Relaxed surfaces of KRb2Bi3O9 (P4/mmm)

Miller indices refer to the conventional cell with roughly a = 4.2 Å, c = 12.7 Å. A slab's termination, or an adsorbate's site, needn't be the most stable one. Unless it was free, the lattice is the bulk crystal's, which may come from another functional.

A (001) slab (3 Bi, 1 K, 9 O and 2 Rb atoms), relaxed in r2SCAN with the first 5 atoms held:
15
Lattice="4.2224 0 0 0 4.2224 0 0 0 26.4455" pbc="T T F"
O 0 0 12.162
K 2.111 2.111 12.162
O 2.111 0 14.2
O 0 2.111 14.2
Bi 0 0 14.258
Rb 2.111 2.111 7.891
O 0 0 8.043
Bi 0 0 10.067
O 2.111 0 10.132
O 0 2.111 10.132
O 0 0 16.384
Rb 2.111 2.111 16.392
Bi 0 0 18.461
O 2.111 0 18.631
O 0 2.111 18.631

A (001) slab (3 Bi, 1 K, 9 O and 2 Rb atoms), relaxed in r2SCAN with the first 5 atoms held:
15
Lattice="4.2224 0 0 0 4.2224 0 0 0 26.459" pbc="T T F"
Bi 0 0 12.142
O 2.111 0 12.084
O 0 2.111 12.084
Rb 2.111 2.111 14.249
O 0 0 14.258
O 2.111 0 7.845
O 0 2.111 7.845
Bi 0 0 7.984
O 0 0 10.037
K 2.111 2.111 10.033
Bi 0 0 16.385
O 2.111 0 16.381
O 0 2.111 16.381
O 0 0 18.414
Rb 2.111 2.111 18.583

A (100) slab (9 Bi, 3 K, 27 O and 6 Rb atoms), relaxed in r2SCAN with the first 15 atoms held:
45
Lattice="4.2224 0 0 0 12.6667 0 0 0 26.4559" pbc="T T F"
O 0 0 12.172
O 2.111 2.038 12.172
Bi 0 2.096 12.172
O 0 4.212 12.172
Bi 0 6.333 12.172
O 2.111 6.333 12.172
O 0 8.455 12.172
Bi 0 10.571 12.172
O 2.111 10.628 12.172
K 2.111 0 14.284
O 0 2.038 14.284
Rb 2.111 4.204 14.284
O 0 6.333 14.284
Rb 2.111 8.463 14.284
O 0 10.628 14.284
O 0 0 7.812
O 2.111 2.072 7.844
O 0 4.211 7.82
O 2.111 6.333 7.795
O 0 8.455 7.82
O 2.111 10.595 7.844
Bi 0 2.099 7.991
Bi 0 6.333 7.976
Bi 0 10.567 7.991
Rb 2.111 4.209 10.034
O 0 6.333 10.049
Rb 2.111 8.458 10.034
K 2.111 0 10.063
O 0 2.045 10.056
O 0 10.622 10.056
O 0 0 16.358
Bi 0 2.107 16.393
O 2.111 2.062 16.368
O 0 4.216 16.397
Bi 0 6.333 16.408
O 2.111 6.333 16.403
O 0 8.451 16.397
Bi 0 10.559 16.393
O 2.111 10.605 16.368
K 2.111 0 18.384
O 0 2.047 18.417
O 0 6.333 18.435
O 0 10.62 18.417
Rb 2.111 4.199 18.602
Rb 2.111 8.468 18.602

A (201) slab (15 Bi, 5 K, 45 O and 10 Rb atoms), relaxed in r2SCAN with the first 30 atoms held:
75
Lattice="4.2224 0 0 0 25.6829 0 0 0 25.9657" pbc="T T F"
O 0 3.461 11.07
Rb 2.111 16.294 11.068
Bi 0 5.553 11.418
O 2.111 5.553 11.418
O 0 18.394 11.418
O 0 7.645 11.767
Rb 2.111 20.495 11.768
Bi 0 9.733 12.115
O 2.111 9.79 12.124
O 0 22.631 12.124
O 0 11.8 12.459
K 2.111 24.642 12.459
O 0 0.969 12.795
O 2.111 13.811 12.795
Bi 0 13.868 12.804
Rb 2.111 3.105 13.151
O 0 15.955 13.152
O 0 5.206 13.501
Bi 0 18.047 13.501
O 2.111 18.047 13.501
O 0 20.14 13.849
Rb 2.111 7.307 13.851
O 0 9.442 14.207
Bi 0 22.227 14.197
O 2.111 22.284 14.207
K 2.111 11.453 14.542
O 0 24.295 14.542
O 2.111 0.622 14.877
Bi 0 0.679 14.886
O 0 13.464 14.877
O 2.111 10.192 7.665
Bi 0 10.575 7.989
O 0 23.59 8.115
O 0 12.569 8.255
K 2.111 25.32 8.318
O 2.111 14.588 8.549
O 0 1.651 8.716
Bi 0 14.633 8.706
O 0 16.719 8.843
Rb 2.111 3.796 8.872
O 2.111 18.7 9.175
O 0 5.867 9.424
Bi 0 18.771 9.388
Rb 2.111 7.843 9.605
O 0 20.81 9.707
O 0 10.063 9.987
Bi 0 22.889 9.986
O 2.111 22.991 10.194
K 2.111 12.195 10.453
O 0 24.966 10.514
Bi 0 1.381 10.711
O 0 14.175 10.723
O 2.111 1.34 10.753
O 0 2.766 15.211
Rb 2.111 15.597 15.221
Bi 0 4.817 15.595
O 2.111 4.95 15.585
O 0 17.665 15.565
O 0 7.003 16.241
Bi 0 9.06 16.212
O 0 22.039 16.203
Rb 2.111 19.999 16.4
O 2.111 8.929 16.535
K 2.111 23.974 16.564
O 0 11.02 16.787
O 0 0.328 16.876
Bi 0 13.153 16.926
O 2.111 13.068 17.066
Rb 2.111 2.336 17.407
O 0 15.208 17.471
O 0 4.506 17.591
Bi 0 17.247 17.596
O 2.111 17.122 17.747
Rb 2.111 6.353 18.096
O 0 19.059 18.335

A (101) slab (18 Bi, 6 K, 54 O and 12 Rb atoms), relaxed in r2SCAN with the first 34 atoms held:
90
Lattice="8.4447 0 0 0 13.3519 0 0 0 27.8908" pbc="T T F"
O 0 1.325 11.929
O 4.222 1.325 11.929
O 0 8.08 11.956
O 4.222 8.08 11.956
Bi 0 3.338 12.6
O 2.111 3.338 12.6
Bi 4.222 3.338 12.6
O 6.334 3.338 12.6
K 2.111 10.014 12.6
K 6.334 10.014 12.6
O 0 11.947 13.245
O 4.222 11.947 13.245
O 0 5.35 13.271
O 4.222 5.35 13.271
Rb 2.111 0.65 13.93
Rb 6.334 0.65 13.93
Bi 0 7.358 13.94
Bi 4.222 7.358 13.94
O 2.111 7.412 13.958
O 6.334 7.412 13.958
O 0 2.67 14.603
O 4.222 2.67 14.603
O 0 9.346 14.603
O 4.222 9.346 14.603
O 2.111 11.28 15.248
O 6.334 11.28 15.248
Rb 2.111 4.691 15.277
Rb 6.334 4.691 15.277
Bi 0 11.334 15.266
Bi 4.222 11.334 15.266
O 0 13.342 15.935
O 4.222 13.342 15.935
O 0 6.745 15.961
O 4.222 6.745 15.961
O 0 9.586 8.14
O 4.222 9.586 8.14
O 2.111 4.453 8.272
O 6.334 4.453 8.272
K 2.111 11.291 8.614
K 6.334 11.291 8.614
Bi 0 4.785 8.657
Bi 4.222 4.785 8.657
O 0 13.21 9.332
O 4.222 13.21 9.332
O 0 6.648 9.397
O 4.222 6.648 9.397
Rb 2.111 1.827 9.807
Rb 6.334 1.827 9.807
Bi 0 8.688 9.921
Bi 4.222 8.688 9.921
O 2.111 8.708 10.102
O 6.334 8.708 10.102
O 0 3.871 10.514
O 4.222 3.871 10.514
O 0 10.636 10.736
O 4.222 10.636 10.736
Rb 2.111 6.038 11.311
Rb 6.334 6.038 11.311
O 2.111 12.619 11.306
O 6.334 12.619 11.306
Bi 0 12.657 11.269
Bi 4.222 12.657 11.269
K 2.111 8.748 16.441
K 6.334 8.748 16.441
Bi 0 1.97 16.607
Bi 4.222 1.97 16.607
O 2.111 2.142 16.615
O 6.334 2.142 16.615
O 0 10.481 17.197
O 4.222 10.481 17.197
O 0 4.034 17.634
O 4.222 4.034 17.634
Bi 0 6.072 17.88
Bi 4.222 6.072 17.88
O 2.111 5.863 18.097
O 6.334 5.863 18.097
Rb 2.111 12.699 18.371
Rb 6.334 12.699 18.371
O 0 1.418 18.538
O 4.222 1.418 18.538
O 2.111 9.67 19.025
O 6.334 9.67 19.025
O 0 7.74 19.102
O 4.222 7.74 19.102
Bi 0 9.826 19.16
Bi 4.222 9.826 19.16
Rb 2.111 3.11 19.376
Rb 6.334 3.11 19.376
O 0 11.486 20.192
O 4.222 11.486 20.192
